Relaxed structures from a DFT study of interstitial H near the interface of HfO2/SiO2 on Si(110)

They can include metastable forms and reference structures, such as a clean host or a free molecule. Learned potentials proposed many of the starting structures, and made any amorphous part.

A periodic cell (H9Hf68O260Si244, net moment 1 μB), relaxed in HSE06:
581
Lattice="10.8885 11.549 0 -10.8885 11.549 0 -0.6497 0.8591 35.8661" pbc="T T T"
Si 2.399 5.854 0.186
Si 2.397 17.404 0.187
Si -2.869 6 0.299
Si 1.176 7.908 0.33
Si -4.176 7.975 0.275
Si -8.343 9.861 0.255
Si 2.547 9.859 0.254
Si -2.985 10.038 0.347
Si -2.868 17.542 0.296
Si 1.174 19.459 0.328
Si 6.759 7.977 0.351
Si 7.9 10.049 0.351
Si -4.126 15.509 0.367
Si 6.764 15.513 0.368
Si -4.387 11.931 0.533
Si 6.496 11.935 0.534
Si -2.779 13.598 0.531
Si 8.108 13.599 0.533
Si -8.298 13.685 0.479
Si 2.589 13.686 0.479
Si 1.112 3.941 0.553
Si -9.652 11.774 0.571
Si 1.237 11.772 0.568
Si 1.111 15.491 0.556
Si 3.926 5.961 2.091
Si 3.926 17.512 2.091
Si -5.584 7.907 2.193
Si 5.301 7.907 2.197
Si -7.001 9.798 2.229
Si 3.886 9.799 2.229
Si -1.549 5.979 2.287
Si -0.166 7.917 2.293
Si -1.558 9.853 2.275
Si -5.538 15.617 2.284
Si 5.35 15.617 2.284
Si -1.546 17.524 2.288
Si -0.17 19.466 2.289
Si -1.556 21.405 2.279
Si -1.447 2.097 2.432
Si -5.709 11.753 2.408
Si 5.177 11.754 2.409
Si -1.447 13.645 2.431
Si -6.956 13.726 2.387
Si 3.931 13.727 2.387
Si -0.116 0.172 2.463
Si -0.193 4.056 2.457
Si -0.119 11.718 2.458
Si -0.188 15.601 2.463
Si 2.591 5.987 4.12
Si 2.59 17.537 4.119
Si -2.882 5.996 4.217
Si -4.271 7.893 4.168
Si 1.189 7.891 4.215
Si 6.612 7.892 4.177
Si -8.321 9.793 4.202
Si -2.895 9.808 4.213
Si 2.568 9.793 4.204
Si 7.989 9.807 4.212
Si -4.249 11.733 4.246
Si 6.639 11.734 4.246
Si -4.228 15.62 4.232
Si 6.66 15.621 4.233
Si -2.885 17.546 4.213
Si 1.187 19.44 4.213
Si 1.208 4.09 4.314
Si -9.637 11.735 4.314
Si 1.248 11.732 4.312
Si -8.345 13.709 4.275
Si -2.905 13.668 4.263
Si 2.543 13.705 4.276
Si 7.982 13.668 4.264
Si 1.211 15.636 4.318
Si -1.53 5.987 6.143
Si 3.914 5.978 6.098
Si -5.61 7.891 6.101
Si 5.278 7.89 6.111
Si -6.954 9.812 6.129
Si -1.53 9.809 6.144
Si 3.935 9.812 6.131
Si -5.611 11.748 6.149
Si -5.604 15.612 6.138
Si 5.284 15.611 6.137
Si -1.531 17.537 6.14
Si 3.914 17.528 6.096
Si -1.532 21.358 6.143
Si -1.523 2.129 6.181
Si -0.168 4.067 6.223
Si -0.15 7.893 6.152
Si -0.17 11.741 6.163
Si 5.279 11.747 6.15
Si 10.718 11.741 6.162
Si -6.953 13.686 6.16
Si -1.523 13.678 6.181
Si 3.935 13.684 6.16
Si -0.168 15.616 6.223
Si -0.152 19.442 6.15
Si -2.903 5.984 8.043
Si -4.28 7.889 8.03
Si 6.609 7.889 8.037
Si -9.664 11.744 8.029
Si 1.225 11.744 8.029
Si -2.902 17.533 8.043
Si 1.208 4.051 8.141
Si 2.576 5.965 8.066
Si 1.228 7.904 8.06
Si -8.307 9.823 8.063
Si -2.916 9.809 8.061
Si 2.581 9.824 8.065
Si 7.973 9.808 8.062
Si -4.258 11.753 8.065
Si 6.631 11.753 8.066
Si -8.317 13.681 8.074
Si -2.891 13.68 8.106
Si 2.571 13.682 8.074
Si 7.998 13.68 8.106
Si -4.252 15.601 8.062
Si 1.208 15.6 8.141
Si 6.635 15.601 8.062
Si 2.576 17.515 8.064
Si 1.227 19.453 8.059
Si -1.475 5.998 9.902
Si -5.645 7.887 9.95
Si -0.194 11.73 9.865
Si -1.475 17.547 9.902
Si -0.193 23.279 9.865
Si -1.486 2.124 10.012
Si 3.912 5.932 10.03
Si -0.14 7.918 9.964
Si 5.243 7.886 9.955
Si -6.981 9.827 10.027
Si -1.538 9.817 9.969
Si 3.907 9.827 10.028
Si -5.625 11.753 9.974
Si 5.264 11.754 9.975
Si -6.998 13.687 10.021
Si -1.486 13.673 10.012
Si 3.89 13.687 10.021
Si -5.585 15.578 10.002
Si 5.303 15.578 10.001
Si 3.911 17.481 10.028
Si -0.14 19.467 9.963
Si -1.537 21.366 9.969
Si -0.164 4.072 10.069
Si -0.164 15.621 10.069
Si -9.769 11.732 11.748
Si 1.119 11.732 11.748
Si -2.805 6 11.789
Si -4.189 7.88 11.774
Si 6.701 7.88 11.777
Si -4.223 11.77 11.846
Si 6.665 11.77 11.847
Si -8.524 13.718 11.848
Si 2.365 13.718 11.848
Si -4.036 15.573 11.796
Si 6.852 15.574 11.795
Si -2.804 17.549 11.789
Si 1.24 7.866 11.871
Si -2.859 9.825 11.928
Si 8.029 9.826 11.928
Si 1.24 19.415 11.871
Si 2.54 5.939 11.983
Si -8.374 9.843 11.96
Si 2.514 9.843 11.961
Si -2.787 13.608 11.973
Si 8.101 13.608 11.973
Si 2.541 17.488 11.982
Si 1.026 4.069 12.123
Si 1.026 15.618 12.123
Si -5.518 15.652 13.52
Si 5.371 15.652 13.519
Si -5.74 11.983 13.596
Si 5.148 11.983 13.597
Si -7.053 13.894 13.59
Si 3.836 13.894 13.59
Si -5.51 8.008 13.67
Si 5.379 8.008 13.673
Si -6.797 9.922 13.732
Si 4.091 9.922 13.732
Si -0.14 11.712 13.692
Si -0.14 23.26 13.692
Si -1.614 5.992 13.791
Si 4.069 6.006 13.792
Si -0.086 7.78 13.774
Si -1.406 9.687 13.827
Si -1.613 17.541 13.791
Si 4.069 17.555 13.791
Si -0.086 19.329 13.774
Si -1.406 21.236 13.827
Si -1.674 1.897 14.101
Si -0.453 3.989 14.138
Si -1.674 13.446 14.101
Si -0.453 15.538 14.138
O -9.668 11.863 14.664
O 1.221 11.863 14.664
H -5.022 12.231 14.847
H 5.866 12.23 14.848
H -2.603 6.202 14.885
H -2.603 17.751 14.884
O -4.544 8.339 14.955
O 6.343 8.338 14.959
O -7.594 14.334 15.117
O 3.294 14.334 15.117
O 0.82 7.795 15.179
O -5.256 15.509 15.187
O 5.633 15.509 15.187
O 0.82 19.344 15.179
O 3.51 5.476 15.281
O -2.147 9.333 15.263
O 3.51 17.026 15.281
O -2.148 20.881 15.262
O -7.044 9.704 15.357
O 3.843 9.704 15.357
O -2.645 13.024 15.393
O 8.243 13.024 15.392
O 0.232 4.227 15.646
O 0.233 15.776 15.647
Si -6.778 15.583 15.834
Si 4.11 15.584 15.834
Si -3.621 9.232 15.925
Si 7.268 9.232 15.927
O -4.041 10.793 16.106
O 6.848 10.793 16.107
Si -9.645 11.529 16.231
Si 1.244 11.529 16.231
O 0.421 10.145 16.364
O 0.421 21.694 16.365
Si 0.911 8.616 16.556
Si -3.269 12.135 16.621
Si 7.619 12.135 16.621
Si 0.911 20.166 16.556
Si -7.456 9.902 16.883
Si 3.431 9.901 16.883
O -8.202 11.341 16.917
O 2.686 11.341 16.918
O -10.386 12.687 17.012
O 0.501 12.687 17.012
Si -0.145 4.495 17.183
O 2.405 8.671 17.173
Si -0.144 16.044 17.184
O 2.406 20.22 17.172
O -1.501 5.374 17.347
O -3.704 8.496 17.344
O 7.187 8.497 17.346
O -1.5 16.924 17.348
O -6.839 15.47 17.422
O 4.049 15.47 17.422
O -4.348 12.969 17.522
O 6.54 12.969 17.521
O -2.099 11.652 17.633
O 8.79 11.653 17.633
O -0.06 8.028 17.674
O -0.06 19.576 17.675
O -0.474 3.159 18.022
O 1.041 5.252 17.985
O -0.474 14.708 18.023
O 1.041 16.801 17.985
O -6.377 9.913 18.087
O 4.511 9.912 18.087
Si 0.477 1.927 18.394
Si 0.477 13.475 18.394
O -3.841 5.89 18.638
O -3.84 17.439 18.639
Si -2.253 5.755 18.702
Si -2.252 17.303 18.703
O -8.956 13.863 19.001
O 1.932 13.862 19.001
Si -4.368 13.356 19.103
Si 6.521 13.356 19.103
O -1.909 7.329 19.152
Hf -4.034 7.942 19.174
Si -0.411 8.003 19.228
O -1.908 18.878 19.154
Hf -4.034 19.491 19.175
Si -0.41 19.552 19.228
O -3.582 14.722 19.338
O 7.306 14.722 19.337
Hf -7.235 15.267 19.337
Hf 3.652 15.266 19.337
Hf -1.765 11.136 19.487
Hf 9.124 11.136 19.487
O -0.105 1.015 19.636
Si 1.239 5.54 19.588
Si -6.663 9.488 19.647
Si 4.226 9.487 19.647
O -0.106 12.564 19.636
Si 1.239 17.089 19.588
O -6.113 7.914 19.664
O 4.776 7.913 19.665
O -5.875 13.609 19.744
O 5.013 13.609 19.744
O 2.824 5.566 19.816
O 2.824 17.116 19.816
O -3.168 9.628 19.875
O 7.722 9.628 19.876
O 0.583 6.983 19.977
O -0.512 9.44 19.961
O -3.618 12.169 19.963
O 7.27 12.169 19.963
O 0.584 18.532 19.977
O -0.511 20.99 19.962
O -1.9 4.99 20.084
O -8.15 9.807 20.13
O 2.739 9.806 20.131
O -1.899 16.539 20.084
O 0.565 4.372 20.47
O 0.567 15.92 20.47
O -5.874 16.338 20.498
O 5.014 16.337 20.498
Hf -3.899 4.557 20.719
O -5.647 10.137 20.717
O 5.243 10.136 20.717
Hf -3.898 16.106 20.72
O -4.191 6.727 21.008
O -4.19 18.276 21.009
Hf -9.276 13.012 21.064
Hf 1.613 13.011 21.064
O -7.887 14.498 21.122
O 3.001 14.497 21.121
Hf 4.491 6.649 21.417
Hf 4.489 18.198 21.415
O -1.852 11.291 21.526
O 9.037 11.292 21.526
Hf -3.972 10.769 21.593
Hf 6.917 10.768 21.593
O -7.715 12.033 21.793
O 3.174 12.033 21.794
Hf -0.797 4.667 21.921
Hf -0.796 16.211 21.921
O 3.092 7.971 22.023
O -10.166 11.203 21.983
O 0.722 11.202 21.983
Hf -6.297 13.654 21.973
Hf 4.591 13.653 21.973
O 3.091 19.521 22.022
O -1.346 7.455 22.099
Hf -8.402 10 22.14
Hf 2.486 10 22.14
O -4.5 14.616 22.059
O 6.388 14.615 22.058
O -1.345 19.007 22.099
Hf -0.896 9.438 22.229
Hf -0.896 20.989 22.23
O -2.817 5.034 22.515
O -2.815 16.583 22.515
O -3.098 9.215 22.59
O -5.231 12.009 22.623
O 5.658 12.008 22.623
O -3.098 20.766 22.592
O -1.443 2.888 22.7
O -1.444 14.434 22.7
O 1.013 2.16 22.816
O 3.399 5.583 22.789
Hf -3.156 7.128 22.807
O 1.012 13.709 22.814
O 3.397 17.132 22.787
Hf -3.154 18.677 22.808
O 0.948 8.785 22.939
O 0.948 20.335 22.939
O 0.517 5.556 22.982
O 0.515 17.105 22.981
O -5.284 7.399 23.099
O 5.606 7.399 23.101
Hf -0.751 12.432 23.233
Hf 10.138 12.434 23.234
Hf 1.781 6.98 23.447
Hf 1.78 18.53 23.446
O -7.132 14.444 23.714
O 3.755 14.445 23.713
Hf 7.573 14.455 23.749
O -7.106 10.02 23.759
O 3.783 10.019 23.76
Hf -3.315 14.454 23.75
O -1.095 10.497 23.889
O -2.658 12.528 23.878
O 8.231 12.531 23.878
O -1.094 22.048 23.89
O -4.914 16.232 24.453
O 5.973 16.233 24.451
Hf -6.878 16.391 24.527
Hf 4.009 16.392 24.525
Hf -6.012 8.49 24.619
Hf 4.877 8.49 24.621
O -4.611 10.123 24.629
O 6.277 10.123 24.631
Hf -5.924 11.676 24.573
Hf 4.964 11.676 24.573
O -2.559 6.716 24.749
Hf -8.979 13.849 24.731
Hf 1.909 13.848 24.73
O -2.56 18.263 24.749
O 3.332 7.11 24.83
O -4.837 13.417 24.804
O 6.05 13.417 24.801
O 3.331 18.66 24.829
O -10.691 12.706 25.005
O 0.197 12.705 25.004
O 2.089 4.279 25.264
O -7.761 12.329 25.252
O 3.128 12.329 25.251
O 2.088 15.828 25.263
O 0.689 6.802 25.358
Hf -2.615 10.533 25.406
Hf 8.273 10.533 25.407
O 0.689 18.351 25.356
O -2.945 3.519 25.646
O -2.943 15.066 25.648
Hf -3.746 5.445 26.012
O -5.029 7.086 25.998
O -1.21 9.191 25.986
Hf -3.745 16.992 26.013
O -5.028 18.633 26
O -1.212 20.739 25.984
Hf -1.092 7.319 26.113
Hf -1.093 18.868 26.113
O -1.988 12.017 26.466
O 8.903 12.016 26.465
O -6.388 9.228 26.591
O 4.5 9.226 26.593
O -5.647 11.804 26.633
O 5.241 11.804 26.633
O 3.894 5.412 26.653
Hf -4.449 13.893 26.746
Hf 6.437 13.896 26.743
O 3.892 16.963 26.651
Hf 1.755 5.678 26.802
Hf 1.754 17.227 26.8
O -9.287 13.603 26.882
O 1.601 13.603 26.88
Hf -10.984 12.074 27.047
Hf -0.097 12.074 27.045
O -3.532 9.864 27.08
O 7.357 9.865 27.08
O -6.481 14.112 27.21
O 4.406 14.113 27.21
O -2.306 6.131 27.324
O -2.306 17.68 27.324
O -9.156 10.836 27.373
O 1.733 10.837 27.371
Hf -7.641 12.352 27.409
Hf 3.247 12.352 27.407
O -4.658 15.821 27.412
O 6.228 15.824 27.409
Hf -6.435 7.338 27.459
Hf 4.455 7.337 27.461
O 0.145 4.68 27.572
O 2.442 7.542 27.606
O 0.145 16.229 27.57
O 2.441 19.092 27.605
Hf -5.183 10.209 27.913
Hf 5.706 10.208 27.914
O -0.131 7.421 27.979
O -0.13 18.97 27.977
Hf 1.115 9.041 28.27
Hf 1.116 20.59 28.271
Hf -6.49 15.737 28.428
Hf 4.397 15.74 28.427
O -0.423 1.764 28.477
O 2.459 4.558 28.472
O -0.494 10.461 28.485
O -4.054 13.163 28.507
O 6.841 13.171 28.502
O -0.424 13.314 28.475
O 2.458 16.107 28.47
O -0.495 22.008 28.486
Hf 1.037 3.052 28.698
Hf 1.036 14.601 28.696
O -5.554 8.507 28.935
O 5.338 8.505 28.936
Hf -1.121 5.679 28.98
O -6.607 11.438 29.011
O 4.282 11.439 29.011
Hf -1.118 17.227 28.98
O -5.988 17.615 29.032
O 4.9 17.617 29.031
O -8.259 13.385 29.264
O 2.628 13.384 29.262
O -2.635 4.627 29.731
O -2.83 11.295 29.688
O 8.054 11.297 29.683
O -2.632 16.177 29.732
Si -1.367 22.2 29.849
Si -1.361 10.654 29.851
Si -3.573 12.704 29.967
Si 7.316 12.709 29.962
O 0.19 4.342 30.135
O 1.739 8.958 30.074
O 0.192 15.89 30.134
O 1.743 20.508 30.076
O -6.211 14.845 30.326
O 4.672 14.85 30.326
O -1.635 9.19 30.373
O -1.65 20.735 30.365
O -1.165 6.75 30.643
Hf -5.53 7.232 30.635
Hf 5.36 7.227 30.637
Hf -6.787 12.69 30.587
Hf 4.099 12.692 30.585
O -2.557 13.748 30.632
O 8.334 13.748 30.632
O -1.15 18.3 30.642
O -0.45 11.504 30.873
O -4.863 12.457 30.898
O 6.024 12.469 30.89
O -0.459 23.046 30.876
O -3.668 7.586 31.025
O -3.66 19.107 31.018
Si -2.719 3.748 31.073
Si -2.718 15.297 31.073
Si -2.105 7.915 31.214
Si -2.102 19.456 31.209
O -6.901 8.397 31.383
O 3.983 8.392 31.378
Si 2.392 8.488 31.494
Si 2.395 20.04 31.497
O 0.423 2.322 31.651
Si 0.048 3.904 31.706
O 0.429 13.874 31.654
Si 0.05 15.454 31.706
Si -5.697 15.6 31.721
Si 5.191 15.602 31.72
O -6.051 17.147 31.706
O 4.841 17.15 31.706
O 1.786 7.049 31.918
O -4.1 15.455 31.881
O 6.787 15.453 31.88
O 1.791 18.6 31.92
O -1.502 4.089 32.11
O -7.594 11.785 32.129
O 3.3 11.779 32.128
Si -11.108 12.453 32.137
Si -0.215 12.456 32.138
O -1.5 15.638 32.109
O 1.1 4.666 32.663
O 1.994 9.521 32.657
O 1.1 16.218 32.663
O 1.995 21.072 32.66
O -1.908 8.317 32.768
H 5.809 10.041 32.823
O -6.458 14.666 32.83
O 4.428 14.671 32.831
O -1.907 19.867 32.763
H 6.545 10.007 32.931
O -1.599 12.66 32.941
O 9.286 12.659 32.943
Si -8.605 11.033 33.14
Si 2.285 11.03 33.139
O -10.023 11.794 33.117
O 0.87 11.796 33.117
Si 1.285 6.2 33.185
Si 1.285 17.751 33.186
O -0.182 6.619 33.682
O -0.182 18.171 33.681
Si -1.311 7.674 34.098
Si -1.312 19.225 34.095
O 2.269 6.413 34.477
Si -1.922 12.7 34.514
Si 8.966 12.702 34.518
Si -6.527 14.616 34.458
Si 4.36 14.622 34.458
O 2.268 17.964 34.478
O -8.143 10.936 34.703
O 2.749 10.93 34.702
O -2.467 6.885 34.903
H -5.725 8.801 34.949
O -2.712 11.335 34.908
O 8.178 11.335 34.914
O -2.737 14.041 34.938
O 8.15 14.041 34.939
O -8.068 14.623 34.943
O 2.82 14.629 34.943
O -2.471 18.439 34.9
O -0.631 8.827 35.008
O -5.845 13.25 35.012
O 5.04 13.254 35.013
O -5.767 15.963 34.965
O 5.123 15.967 34.966
O -0.632 20.378 35.005
O -0.507 1.251 35.246
O -0.507 12.797 35.245
H -0.484 4.623 35.284
H -0.487 16.175 35.288
